Relaxed crystal structures

Fe2CoGa (F-43m), relaxed in r2SCAN:
{"group": "F-43m", "cell": {"a": 5.728}, "sites": [["Fe", "4a", 0, 0, 0], ["Fe", "4c", 0.25, 0.25, 0.25], ["Co", "4b", 0.5, 0.5, 0.5], ["Ga", "4d", 0.75, 0.75, 0.75]]}

Mn2CoGa (Imm2), relaxed in r2SCAN:
{"group": "Imm2", "cell": {"a": 3.131, "b": 4.134, "c": 8.097}, "sites": [["Mn", "2a", 0, 0, 0], ["Mn", "2b", 0, 0.5, 0.2464], ["Co", "2a", 0, 0, 0.5007], ["Ga", "2b", 0, 0.5, 0.759]]}
